Relaxed structures from a DFT study of these cases:
- Hf (P63/mmc)
- pseudomorphic Hf on Mg(0001)

They can include metastable forms and reference structures, such as a clean host or a free molecule. Learned potentials proposed many of the starting structures, and made any amorphous part.

Whole layers (HfMg8, net moment 0.9 μB), relaxed in r2SCAN+rVV10 with the first 2 atoms held:
9
Lattice="3.1768 0 0 1.5884 2.7512 0 0 0 40" pbc="T T F"
Mg 0 0 2
Mg 3.177 1.834 4.57
Mg 0 0 7.129
Mg 3.177 1.834 9.681
Mg 0 0 12.233
Mg 3.177 1.834 14.779
Mg 0 0 17.329
Mg 3.177 1.834 19.897
Hf 0 0 22.444

Whole layers (HfMg8, net moment 1 μB), relaxed in r2SCAN+rVV10 with the first 2 atoms held:
9
Lattice="3.1768 0 0 1.5884 2.7512 0 0 0 40" pbc="T T F"
Mg 0 0 2
Mg 3.177 1.834 4.57
Mg 0 0 7.128
Mg 3.177 1.834 9.679
Mg 0 0 12.23
Mg 3.177 1.834 14.777
Mg 1.588 2.751 17.326
Mg 3.177 1.834 19.927
Hf 1.588 0.917 22.491

Whole layers (HfMg8, net moment 0.4 μB), relaxed in PBEsol with the first 2 atoms held:
9
Lattice="3.1762 0 0 1.5881 2.7507 0 0 0 39.9924" pbc="T T F"
Mg 0 0 2
Mg 3.176 1.834 4.569
Mg 0 0 7.132
Mg 3.176 1.834 9.687
Mg 0 0 12.244
Mg 3.176 1.834 14.791
Mg 0 0 17.345
Mg 3.176 1.834 19.923
Hf 0 0 22.438

Whole layers (HfMg8, net moment 0.4 μB), relaxed in rev-vdW-DF2 with the first 2 atoms held:
9
Lattice="3.1893 0 0 1.5946 2.762 0 0 0 40.1572" pbc="T T F"
Mg 0 0 2.008
Mg 3.189 1.841 4.588
Mg 0 0 7.163
Mg 3.189 1.841 9.728
Mg 0 0 12.295
Mg 3.189 1.841 14.851
Mg 0 0 17.413
Mg 3.189 1.841 19.996
Hf 0 0 22.523

Whole layers (HfMg8, net moment 0.7 μB), relaxed in RPBE with the first 2 atoms held:
9
Lattice="3.2301 0 0 1.6151 2.7973 0 0 0 40.6712" pbc="T T F"
Mg 0 0 2.034
Mg 3.23 1.865 4.647
Mg 0 0 7.255
Mg 3.23 1.865 9.853
Mg 0 0 12.453
Mg 3.23 1.865 15.044
Mg 0 0 17.64
Mg 3.23 1.865 20.257
Hf 0 0 22.83

Whole layers (Hf2Mg8, net moment 0.9 μB), relaxed in r2SCAN+rVV10 with the first 2 atoms held:
10
Lattice="3.1768 0 0 1.5884 2.7512 0 0 0 40" pbc="T T F"
Mg 0 0 2
Mg 3.177 1.834 4.57
Mg 3.177 0.001 7.129
Mg 3.177 1.836 9.679
Mg 3.177 0.002 12.231
Mg 3.177 1.837 14.774
Mg 3.177 0.004 17.316
Mg 3.177 1.839 19.87
Hf 3.177 0.005 22.491
Hf 1.588 0.923 24.843

Whole layers (Hf2Mg8, net moment 0.8 μB), relaxed in r2SCAN+rVV10 with the first 2 atoms held:
10
Lattice="3.1768 0 0 1.5884 2.7512 0 0 0 40" pbc="T T F"
Mg 0 0 2
Mg 3.177 1.834 4.57
Mg 0 0 7.128
Mg 3.177 1.834 9.678
Mg 0 0 12.23
Mg 3.177 1.834 14.774
Mg 0 0 17.318
Mg 3.177 1.834 19.876
Hf 0 0 22.483
Hf 3.177 1.834 24.837

Whole layers (Hf2Mg8), relaxed in PBEsol with the first 2 atoms held:
10
Lattice="3.1762 0 0 1.5881 2.7507 0 0 0 39.9924" pbc="T T F"
Mg 0 0 2
Mg 3.176 1.834 4.569
Mg 0 0 7.133
Mg 3.176 1.834 9.689
Mg 0 0 12.249
Mg 3.176 1.834 14.798
Mg 0 0 17.349
Mg 3.176 1.834 19.916
Hf 0 0 22.518
Hf 1.588 0.917 24.835

Whole layers (Hf2Mg8), relaxed in rev-vdW-DF2 with the first 2 atoms held:
10
Lattice="3.1893 0 0 1.5946 2.762 0 0 0 40.1572" pbc="T T F"
Mg 0 0 2.008
Mg 3.189 1.841 4.588
Mg 0 0 7.165
Mg 3.189 1.841 9.732
Mg 0 0 12.302
Mg 3.189 1.841 14.861
Mg 0 0 17.42
Mg 3.189 1.841 19.993
Hf 1.595 2.762 22.607
Hf 1.595 0.92 24.94

Whole layers (Hf2Mg8, net moment 0.3 μB), relaxed in RPBE with the first 2 atoms held:
10
Lattice="3.2301 0 0 1.6151 2.7973 0 0 0 40.6712" pbc="T T F"
Mg 0 0 2.034
Mg 3.23 1.865 4.647
Mg 0 0 7.255
Mg 3.23 1.865 9.854
Mg 0 0 12.455
Mg 3.23 1.865 15.045
Mg 1.615 2.797 17.635
Mg 3.231 1.864 20.239
Hf 1.615 2.796 22.896
Hf 1.615 0.931 25.265

Whole layers (Hf3Mg8, net moment 0.9 μB), relaxed in r2SCAN+rVV10 with the first 2 atoms held:
11
Lattice="3.1768 0 0 1.5884 2.7512 0 0 0 40" pbc="T T F"
Mg 0 0 2
Mg 3.177 1.834 4.57
Mg 0 0.001 7.128
Mg 3.177 1.835 9.678
Mg 3.177 0.001 12.229
Mg 3.177 1.835 14.774
Mg 3.177 0.001 17.321
Mg 3.177 1.836 19.884
Hf 3.177 0.002 22.482
Hf 1.588 0.919 24.993
Hf 3.177 1.836 27.421

Whole layers (Hf3Mg8, net moment 0.8 μB), relaxed in r2SCAN+rVV10 with the first 2 atoms held:
11
Lattice="3.1768 0 0 1.5884 2.7512 0 0 0 40" pbc="T T F"
Mg 0 0 2
Mg 3.177 1.834 4.57
Mg 1.588 2.751 7.129
Mg 3.177 1.833 9.68
Mg 1.588 2.751 12.232
Mg 3.177 1.834 14.778
Mg 0 0 17.326
Mg 3.177 1.835 19.887
Hf 3.177 0.002 22.49
Hf 1.588 0.92 24.986
Hf 3.177 0.003 27.401

Whole layers (Hf3Mg8), relaxed in PBEsol with the first 2 atoms held:
11
Lattice="3.1762 0 0 1.5881 2.7507 0 0 0 39.9924" pbc="T T F"
Mg 0 0 2
Mg 3.176 1.834 4.569
Mg 3.176 0.001 7.133
Mg 3.176 1.835 9.689
Mg 3.176 0.002 12.248
Mg 3.176 1.835 14.798
Mg 3.176 0.001 17.352
Mg 3.176 1.835 19.918
Hf 3.176 0.001 22.508
Hf 1.588 0.918 24.999
Hf 3.176 0.001 27.349

Whole layers (Hf3Mg8), relaxed in rev-vdW-DF2 with the first 2 atoms held:
11
Lattice="3.1893 0 0 1.5946 2.762 0 0 0 40.1572" pbc="T T F"
Mg 0 0 2.008
Mg 3.189 1.841 4.588
Mg 0 0 7.164
Mg 3.189 1.841 9.73
Mg 0 0 12.298
Mg 3.189 1.841 14.857
Mg 0 0 17.419
Mg 3.189 1.841 19.988
Hf 1.595 2.761 22.591
Hf 1.595 0.92 25.101
Hf 1.595 2.761 27.469

Whole layers (Hf3Mg8), relaxed in RPBE with the first 2 atoms held:
11
Lattice="3.2301 0 0 1.6151 2.7973 0 0 0 40.6712" pbc="T T F"
Mg 0 0 2.034
Mg 3.23 1.865 4.647
Mg 0 0 7.256
Mg 3.23 1.865 9.855
Mg 3.23 0.001 12.457
Mg 3.23 1.866 15.049
Mg 3.23 0.002 17.645
Mg 3.23 1.867 20.252
Hf 3.23 0.002 22.895
Hf 1.615 0.935 25.442
Hf 3.23 0.002 27.852

Whole layers (HfMg8, net moment 1 μB), relaxed in r2SCAN+rVV10 with the first 2 atoms held:
9
Lattice="3.1768 0 0 1.5884 2.7512 0 0 0 40" pbc="T T F"
Mg 0 0 2
Mg 3.177 1.834 4.57
Mg 0 0 7.129
Mg 3.177 1.834 9.687
Mg 0 0 12.241
Mg 3.177 1.834 14.798
Mg 0 0 17.366
Hf 3.177 1.834 19.956
Mg 0 0 22.494

Whole layers (HfMg8, net moment 0.9 μB), relaxed in r2SCAN+rVV10 with the first 2 atoms held:
9
Lattice="3.1768 0 0 1.5884 2.7512 0 0 0 40" pbc="T T F"
Mg 0 0 2
Mg 3.177 1.834 4.57
Mg 3.177 0.002 7.128
Mg 3.177 1.838 9.686
Mg 3.177 0.005 12.24
Mg 3.177 1.841 14.796
Mg 3.177 0.007 17.364
Hf 3.177 1.841 19.954
Mg 1.588 0.925 22.493

Whole layers (HfMg8), relaxed in PBEsol with the first 2 atoms held:
9
Lattice="3.1762 0 0 1.5881 2.7507 0 0 0 39.9924" pbc="T T F"
Mg 0 0 2
Mg 3.176 1.834 4.569
Mg 0 0 7.132
Mg 3.176 1.834 9.691
Mg 0 0 12.246
Mg 3.176 1.834 14.798
Mg 0 0 17.358
Hf 3.176 1.834 19.916
Mg 0 0 22.455

Whole layers (HfMg8), relaxed in rev-vdW-DF2 with the first 2 atoms held:
9
Lattice="3.1893 0 0 1.5946 2.762 0 0 0 40.1572" pbc="T T F"
Mg 0 0 2.008
Mg 3.189 1.841 4.588
Mg 0 0 7.163
Mg 3.189 1.841 9.733
Mg 0 0 12.298
Mg 3.189 1.841 14.857
Mg 0 0 17.421
Hf 3.189 1.841 19.993
Mg 0 0 22.552

Whole layers (HfMg8, net moment 0.6 μB), relaxed in RPBE with the first 2 atoms held:
9
Lattice="3.2301 0 0 1.6151 2.7973 0 0 0 40.6712" pbc="T T F"
Mg 0 0 2.034
Mg 3.23 1.865 4.647
Mg 0 0 7.255
Mg 3.23 1.865 9.859
Mg 0 0 12.458
Mg 3.23 1.865 15.053
Mg 0 0 17.658
Hf 3.23 1.865 20.272
Mg 0 0 22.851
